Relaxed crystal structures

CrZr3S6 (R-3), relaxed in r2SCAN:
{"group": "R-3", "cell": {"a": 6.256, "c": 18.162}, "sites": [["Cr", "3a", 0, 0, 0], ["Zr", "3b", 0, 0, 0.5], ["Zr", "6c", 0, 0, 0.174], ["S", "18f", 0.0055, 0.326, 0.0826]]}

Cr5S6 (P-31c), relaxed in r2SCAN:
{"group": "P-31c", "cell": {"a": 6.026, "c": 11.624}, "sites": [["Cr", "2a", 0, 0, 0.25], ["Cr", "2b", 0, 0, 0], ["Cr", "2c", "1/3", "2/3", 0.25], ["Cr", "4f", "1/3", "2/3", -0.0075], ["S", "12i", 0.0093, 0.3382, 0.1195]]}

Mg3Cr2S6 (P-31c), relaxed in r2SCAN:
{"group": "P-31c", "cell": {"a": 6.124, "c": 11.999}, "sites": [["Mg", "2a", 0, 0, 0.25], ["Mg", "2b", 0, 0, 0], ["Mg", "2c", "1/3", "2/3", 0.25], ["Cr", "4f", "1/3", "2/3", -0.008], ["S", "12i", 0.0074, 0.3479, 0.1157]]}

CrZr2S4 (C2/m), relaxed in r2SCAN:
{"group": "C2/m", "cell": {"a": 13.616, "b": 3.583, "c": 6.215, "beta": 116.79}, "sites": [["Cr", "2a", 0, 0, 0], ["Zr", "4i", 0.2587, 0, 0.2553], ["S", "4i", 0.1198, 0, 0.7989], ["S", "4i", 0.3766, 0, 0.7178]]}

CrVS3 (P-1), relaxed in r2SCAN:
{"group": "P-1", "cell": {"a": 6.613, "b": 6.662, "c": 6.589, "alpha": 53.36, "beta": 53.61, "gamma": 52.77}, "sites": [["Cr", "1a", 0, 0, 0], ["Cr", "1h", 0.5, 0.5, 0.5], ["V", "2i", 0.1639, 0.194, 0.1697], ["S", "2i", 0.0942, 0.4063, 0.7476], ["S", "2i", 0.7596, 0.0959, 0.405], ["S", "2i", 0.4052, 0.7622, 0.0952]]}

AgCr5S8 (Cm), relaxed in r2SCAN:
{"group": "Cm", "cell": {"a": 18.227, "b": 3.47, "c": 8.778, "beta": 106.14}, "sites": [["Ag", "2a", 0, 0, 0], ["Cr", "2a", 0.0693, 0, 0.372], ["Cr", "2a", 0.1149, 0, 0.7309], ["Cr", "2a", 0.4079, 0, 0.4011], ["Cr", "2a", 0.7067, 0, 0.0654], ["Cr", "2a", 0.754, 0, 0.4313], ["S", "2a", 0.1729, 0, 0.2454], ["S", "2a", 0.2368, 0, 0.9126], ["S", "2a", 0.3282, 0, 0.575], ["S", "2a", 0.4915, 0, 0.2232], ["S", "2a", 0.582, 0, 0.8847], ["S", "2a", 0.6485, 0, 0.5548], ["S", "2a", 0.8312, 0, 0.254], ["S", "2a", 0.9884, 0, 0.5415]]}
